Relaxed structures: Fm-3m TaC(100) on R-3m NaHoS2(10-11)

11 cells of TaC(100) on 4 of NaHoS2(10-11), with [01-3] along [01-1-1]; the film is strained by −1.0% and −3.2% in the plane and +0.7% along its normal. The learned potential PET-MAD placed the film on the substrate, for up to three pairs of terminations. DFT then relaxed up to 6 Å on each side of the interface, with the rest of the substrate held and the rest of the film rigid, and the same atoms of each slab alone.

The interface (66 C, 24 Ho, 24 Na, 48 S and 66 Ta atoms), relaxed in r2SCAN+rVV10:
228
Lattice="-1.9662 6.6479 0 -13.7636 -6.6479 0 0 0 46.08" pbc="T T F"
Na -11.831 -3.237 6.5
Na -5.933 3.411 6.5
S -9.863 -1.509 7.02
S -13.732 -1.432 6.977
S -5.867 -1.432 6.977
S -3.964 5.139 7.02
Ho -7.888 -0.119 8.011
Ho -1.989 6.529 8.011
Ho -11.775 -0.026 8.056
Ho -3.91 -0.026 8.056
S -11.822 -4.889 8.732
S -5.923 1.759 8.732
S -9.805 1.718 8.785
S -1.94 1.718 8.785
Na -13.793 -2.958 9.532
Na -9.801 -2.97 9.547
Na -7.894 3.69 9.532
Na -3.902 3.678 9.547
S -11.808 -1.021 10.5
S -7.854 -1.03 10.495
S -3.943 -1.021 10.5
S -1.955 5.618 10.495
Ho -13.767 0.724 11.309
Ho -9.826 0.714 11.305
Ho -5.902 0.724 11.309
Ho -1.961 0.714 11.305
S -13.764 -4.263 12.19
S -9.831 -4.263 12.19
S -7.865 2.384 12.19
S -3.932 2.385 12.19
Na -11.797 -2.326 13.007
Na -7.865 -2.326 13.007
Na -5.899 4.322 13.007
Na -1.966 4.322 13.007
S -13.764 -0.389 13.823
S -9.831 -0.389 13.823
S -5.899 -0.389 13.823
S -1.966 -0.389 13.823
Ho -13.764 -5.359 14.685
Ho -11.797 1.289 14.685
Ho -7.865 1.289 14.685
Ho -3.932 1.289 14.685
S -11.797 -3.682 15.546
S -7.865 -3.682 15.546
S -5.899 2.966 15.546
S -1.966 2.966 15.546
Na -13.764 -1.745 16.362
Na -9.831 -1.745 16.362
Na -5.899 -1.745 16.362
Na -3.932 4.903 16.362
S -13.764 -6.455 17.179
S -11.797 0.193 17.179
S -7.865 0.193 17.179
S -3.932 0.193 17.179
Ho -11.797 -4.778 18.04
Ho -9.831 1.87 18.04
Ho -5.899 1.87 18.04
Ho -1.966 1.87 18.04
S -13.764 -3.1 18.902
S -9.831 -3.1 18.902
S -7.865 3.547 18.902
S -3.932 3.547 18.902
Na -11.797 -1.163 19.718
Na -7.865 -1.163 19.718
Na -3.932 -1.163 19.718
Na -1.966 5.485 19.718
S -13.764 0.774 20.534
S -9.831 0.774 20.534
S -5.899 0.774 20.534
S -1.966 0.774 20.534
Ho -13.755 -4.214 21.387
Ho -9.802 -4.166 21.381
Ho -3.97 2.437 21.384
Ho -7.872 2.44 21.461
S -11.793 -2.479 22.22
S -1.996 4.127 22.204
S -7.85 -2.544 22.324
S -5.903 4.044 22.39
Na -13.824 -0.515 23.005
Na -9.778 -0.564 23.057
Na -5.953 -0.617 23.078
Na -1.919 -0.608 23.076
S -3.897 1.304 23.831
S -11.821 1.492 23.843
S -13.734 -5.229 23.912
S -7.956 1.306 23.945
Ho -1.928 3.103 24.613
Ho -11.815 -3.436 24.681
Ho -7.866 -3.557 24.914
Ho -5.975 2.806 24.885
S -13.845 -1.865 25.384
S -5.826 -2.038 25.575
S -9.748 -1.858 25.567
S -4.02 4.349 25.671
Na -3.801 -0.377 25.784
Na -11.873 -0.077 25.808
C -7.538 -3.6 28.04
C -6.419 2.454 28.008
C -3.365 1.84 28.123
C -14.095 -5.422 28.158
Ta -5.738 -2.361 28.19
C -3.912 -1.145 28.221
C -6.983 -0.551 28.197
C -10.017 0.031 28.203
C -13.021 0.609 28.155
C -10.573 -3.013 28.286
C -13.56 -2.418 28.34
Ta -8.811 -1.774 28.265
Ta -8.22 1.242 28.327
Ta -4.598 3.688 28.266
C -2.803 4.869 28.31
Ta -12.323 -4.233 28.42
Ta -14.795 -0.603 28.397
Ta -2.094 0.047 28.426
Ta -5.178 0.674 28.382
Ta -11.265 1.832 28.386
Ta -1.569 3.036 28.424
Ta -11.8 -1.223 28.471
C -5.716 -2.374 30.432
C -8.21 1.251 30.419
C -12.313 -4.212 30.495
Ta -7.491 -3.566 30.483
C -8.751 -1.779 30.454
C -11.781 -1.189 30.529
Ta -3.937 -1.199 30.491
C -14.823 -0.588 30.5
Ta -6.97 -0.596 30.486
Ta -9.989 0.03 30.529
C -2.146 0.032 30.491
C -5.187 0.645 30.452
C -11.238 1.837 30.465
Ta -3.403 1.858 30.529
Ta -6.436 2.49 30.478
C -1.596 3.037 30.499
C -4.641 3.661 30.458
Ta -14.099 -5.429 30.572
Ta -10.514 -3.001 30.557
Ta -13.574 -2.403 30.588
Ta -13.034 0.627 30.568
Ta -2.856 4.853 30.55
Ta -12.324 -4.206 32.731
C -7.495 -3.596 32.734
Ta -5.717 -2.382 32.686
Ta -8.742 -1.78 32.697
Ta -11.778 -1.181 32.719
Ta -14.823 -0.581 32.716
C -6.96 -0.57 32.749
Ta -2.134 0.023 32.701
Ta -5.177 0.633 32.691
Ta -8.21 1.24 32.688
Ta -11.245 1.845 32.712
C -6.431 2.45 32.728
Ta -1.61 3.054 32.723
Ta -4.651 3.664 32.699
C -14.113 -5.41 32.775
C -10.53 -2.995 32.778
C -13.573 -2.392 32.797
C -3.929 -1.176 32.758
C -9.993 0.032 32.765
C -13.033 0.633 32.775
C -3.395 1.843 32.756
C -2.855 4.864 32.783
Ta -14.112 -5.409 34.982
C -12.324 -4.201 34.982
Ta -7.498 -3.596 34.982
Ta -10.537 -2.992 34.982
Ta -13.576 -2.388 34.982
C -5.711 -2.388 34.982
C -8.749 -1.783 34.982
C -11.788 -1.179 34.982
Ta -3.923 -1.179 34.982
C -14.827 -0.574 34.982
Ta -6.962 -0.575 34.982
Ta -10.001 0.03 34.982
C -2.136 0.03 34.982
Ta -13.039 0.634 34.982
C -5.175 0.634 34.982
C -8.213 1.239 34.982
C -11.252 1.843 34.982
Ta -3.387 1.843 34.982
Ta -6.426 2.447 34.982
C -1.6 3.052 34.982
C -4.638 3.656 34.982
Ta -2.851 4.865 34.982
C -14.113 -5.409 37.245
Ta -12.325 -4.199 37.164
C -7.499 -3.595 37.245
C -10.538 -2.991 37.245
C -13.577 -2.387 37.245
Ta -5.712 -2.386 37.164
Ta -8.75 -1.782 37.164
Ta -11.789 -1.178 37.164
C -3.924 -1.178 37.245
Ta -14.828 -0.573 37.164
C -6.963 -0.574 37.245
C -10.002 0.031 37.245
Ta -2.137 0.031 37.164
C -13.04 0.635 37.245
Ta -5.175 0.636 37.164
Ta -8.214 1.24 37.164
Ta -11.253 1.844 37.164
C -3.388 1.844 37.245
C -6.427 2.448 37.245
Ta -1.6 3.053 37.164
Ta -4.639 3.657 37.164
C -2.852 4.866 37.245
Ta -14.109 -5.404 39.316
Ta -7.495 -3.591 39.316
Ta -10.534 -2.987 39.316
Ta -13.573 -2.382 39.316
Ta -3.921 -1.174 39.316
Ta -6.959 -0.569 39.316
Ta -9.998 0.035 39.316
Ta -13.037 0.639 39.316
Ta -3.384 1.848 39.316
Ta -6.423 2.452 39.316
Ta -2.848 4.87 39.316
C -12.322 -4.196 39.559
C -5.708 -2.383 39.559
C -8.747 -1.779 39.559
C -11.786 -1.174 39.559
C -14.824 -0.57 39.559
C -2.133 0.035 39.559
C -5.172 0.639 39.559
C -8.21 1.243 39.559
C -11.249 1.848 39.559
C -1.597 3.056 39.559
C -4.636 3.661 39.559

The slab of R-3m NaHoS2(10-11) alone (24 Ho, 24 Na and 48 S atoms), relaxed in r2SCAN+rVV10:
96
Lattice="-1.9662 6.6479 0 -13.7636 -6.6479 0 0 0 33.6" pbc="T T F"
Na -11.831 -3.237 6.933
Na -5.933 3.411 6.933
S -13.732 -1.432 7.409
S -5.867 -1.432 7.409
S -9.863 -1.509 7.453
S -3.964 5.139 7.453
Ho -7.888 -0.119 8.443
Ho -1.989 6.529 8.443
Ho -11.775 -0.026 8.488
Ho -3.91 -0.026 8.488
S -11.822 -4.889 9.164
S -9.805 1.718 9.217
S -1.94 1.718 9.217
S -5.923 1.759 9.164
Na -13.793 -2.958 9.965
Na -9.801 -2.97 9.979
Na -7.894 3.69 9.965
Na -3.902 3.678 9.979
S -11.808 -1.021 10.932
S -7.854 -1.03 10.928
S -3.943 -1.021 10.932
S -1.955 5.618 10.928
Ho -13.767 0.724 11.741
Ho -9.826 0.714 11.737
Ho -5.902 0.724 11.741
Ho -1.961 0.714 11.737
S -13.764 -4.263 12.623
S -9.831 -4.263 12.623
S -7.865 2.384 12.623
S -3.932 2.385 12.623
Na -11.797 -2.326 13.439
Na -7.865 -2.326 13.439
Na -5.899 4.322 13.439
Na -1.966 4.322 13.439
S -13.764 -0.389 14.256
S -9.831 -0.389 14.256
S -5.899 -0.389 14.256
S -1.966 -0.389 14.256
Ho -13.764 -5.359 15.117
Ho -11.797 1.289 15.117
Ho -7.865 1.289 15.117
Ho -3.932 1.289 15.117
S -11.797 -3.682 15.978
S -7.865 -3.682 15.978
S -5.899 2.966 15.978
S -1.966 2.966 15.978
Na -13.764 -1.745 16.795
Na -9.831 -1.745 16.795
Na -5.899 -1.745 16.795
Na -3.932 4.903 16.795
S -13.764 -6.455 17.611
S -11.797 0.193 17.611
S -7.865 0.193 17.611
S -3.932 0.193 17.611
Ho -11.797 -4.778 18.473
Ho -9.831 1.87 18.473
Ho -5.899 1.87 18.473
Ho -1.966 1.87 18.473
S -13.764 -3.1 19.334
S -9.831 -3.1 19.334
S -7.865 3.547 19.334
S -3.932 3.547 19.334
Na -11.797 -1.163 20.15
Na -7.865 -1.163 20.15
Na -3.932 -1.163 20.15
Na -1.966 5.485 20.15
S -13.764 0.774 20.967
S -9.831 0.774 20.967
S -5.899 0.774 20.967
S -1.966 0.774 20.967
Ho -13.767 -4.21 21.835
Ho -9.828 -4.22 21.83
Ho -7.868 2.438 21.835
Ho -3.929 2.428 21.829
S -11.787 -2.485 22.634
S -7.876 -2.474 22.64
S -5.888 4.163 22.634
S -1.977 4.175 22.64
Na -13.799 -0.516 23.616
Na -9.798 -0.531 23.632
Na -5.935 -0.515 23.615
Na -1.933 -0.531 23.631
S -13.789 -5.201 24.347
S -7.89 1.447 24.348
S -11.776 1.403 24.401
S -3.911 1.403 24.401
Ho -11.82 -3.461 25.057
Ho -7.843 -3.375 25.095
Ho -5.922 3.187 25.057
Ho -1.945 3.272 25.095
S -9.862 -2.072 26.132
S -13.734 -1.998 26.091
S -5.869 -1.997 26.09
S -3.963 4.576 26.132
Na -11.768 -0.269 26.659
Na -3.902 -0.268 26.658

The strained slab of Fm-3m TaC(100) alone (66 C and 66 Ta atoms), relaxed in r2SCAN+rVV10:
132
Lattice="-1.9662 6.6479 0 -13.7636 -6.6479 0 0 0 25.6" pbc="T T F"
C -7.53 -3.569 7.118
C -10.569 -2.965 7.118
C -13.608 -2.36 7.118
C -3.955 -1.151 7.118
C -6.994 -0.547 7.118
C -10.033 0.057 7.118
C -13.072 0.662 7.118
C -0.38 1.266 7.118
C -3.419 1.87 7.118
C -6.458 2.475 7.118
C -2.883 4.892 7.118
Ta -12.357 -4.173 7.329
Ta -5.743 -2.36 7.329
Ta -8.782 -1.756 7.329
Ta -11.82 -1.151 7.329
Ta -14.859 -0.547 7.329
Ta -2.168 0.057 7.329
Ta -5.207 0.662 7.329
Ta -8.245 1.266 7.329
Ta -11.284 1.87 7.329
Ta -1.632 3.079 7.329
Ta -4.67 3.683 7.329
C -12.357 -4.173 9.406
C -5.743 -2.36 9.406
C -8.781 -1.756 9.406
C -11.82 -1.151 9.406
C -14.859 -0.547 9.406
C -2.168 0.057 9.406
C -5.207 0.662 9.406
C -8.245 1.266 9.406
C -11.284 1.87 9.406
C -1.632 3.079 9.406
C -4.67 3.684 9.406
Ta -7.53 -3.569 9.486
Ta -10.569 -2.965 9.486
Ta -13.608 -2.36 9.487
Ta -3.955 -1.151 9.487
Ta -6.994 -0.547 9.486
Ta -10.033 0.057 9.487
Ta -13.071 0.662 9.486
Ta -0.38 1.266 9.486
Ta -3.419 1.87 9.486
Ta -6.458 2.475 9.486
Ta -2.883 4.892 9.486
Ta -12.357 -4.173 11.639
Ta -5.743 -2.359 11.639
Ta -8.782 -1.755 11.639
Ta -11.82 -1.151 11.639
Ta -14.859 -0.546 11.639
Ta -2.168 0.058 11.639
Ta -5.207 0.662 11.639
Ta -8.246 1.267 11.639
Ta -11.284 1.871 11.639
Ta -1.632 3.08 11.639
Ta -4.67 3.684 11.639
C -7.53 -3.568 11.708
C -10.569 -2.964 11.708
C -13.608 -2.36 11.708
C -3.955 -1.151 11.708
C -6.994 -0.546 11.708
C -10.033 0.058 11.708
C -13.072 0.662 11.708
C -0.381 1.267 11.708
C -3.419 1.871 11.708
C -6.458 2.475 11.708
C -2.883 4.893 11.708
C -12.357 -4.173 13.922
Ta -7.53 -3.569 13.922
Ta -10.569 -2.964 13.922
Ta -13.608 -2.36 13.922
C -5.743 -2.36 13.922
C -8.782 -1.756 13.922
C -11.82 -1.151 13.922
Ta -3.955 -1.151 13.922
C -14.859 -0.547 13.922
Ta -6.994 -0.547 13.922
Ta -10.033 0.057 13.922
C -2.168 0.057 13.922
Ta -13.072 0.662 13.922
C -5.207 0.662 13.922
C -8.245 1.266 13.922
Ta -0.38 1.266 13.922
C -11.284 1.871 13.922
Ta -3.419 1.871 13.922
Ta -6.458 2.475 13.922
C -1.632 3.079 13.922
C -4.67 3.684 13.922
Ta -2.883 4.892 13.922
Ta -12.357 -4.172 16.104
Ta -5.744 -2.359 16.104
Ta -8.782 -1.754 16.104
Ta -11.821 -1.15 16.104
Ta -14.86 -0.546 16.104
Ta -2.169 0.059 16.104
Ta -5.207 0.663 16.104
Ta -8.246 1.267 16.104
Ta -11.285 1.872 16.104
Ta -1.632 3.08 16.104
Ta -4.671 3.685 16.104
C -7.531 -3.568 16.185
C -10.57 -2.963 16.185
C -13.609 -2.359 16.185
C -3.956 -1.15 16.185
C -6.995 -0.546 16.185
C -10.034 0.058 16.185
C -13.072 0.663 16.185
C -0.381 1.267 16.185
C -3.42 1.871 16.185
C -6.459 2.476 16.185
C -2.884 4.893 16.185
Ta -7.528 -3.564 18.256
Ta -10.566 -2.959 18.256
Ta -13.605 -2.355 18.256
Ta -3.953 -1.146 18.256
Ta -6.991 -0.542 18.256
Ta -10.03 0.062 18.256
Ta -13.069 0.667 18.256
Ta -0.378 1.271 18.256
Ta -3.416 1.876 18.256
Ta -6.455 2.48 18.256
Ta -2.88 4.897 18.256
C -12.354 -4.168 18.499
C -5.74 -2.355 18.499
C -8.779 -1.751 18.499
C -11.818 -1.147 18.499
C -14.856 -0.542 18.499
C -2.165 0.062 18.499
C -5.204 0.667 18.499
C -8.243 1.271 18.499
C -11.281 1.875 18.499
C -1.629 3.084 18.499
C -4.668 3.688 18.499
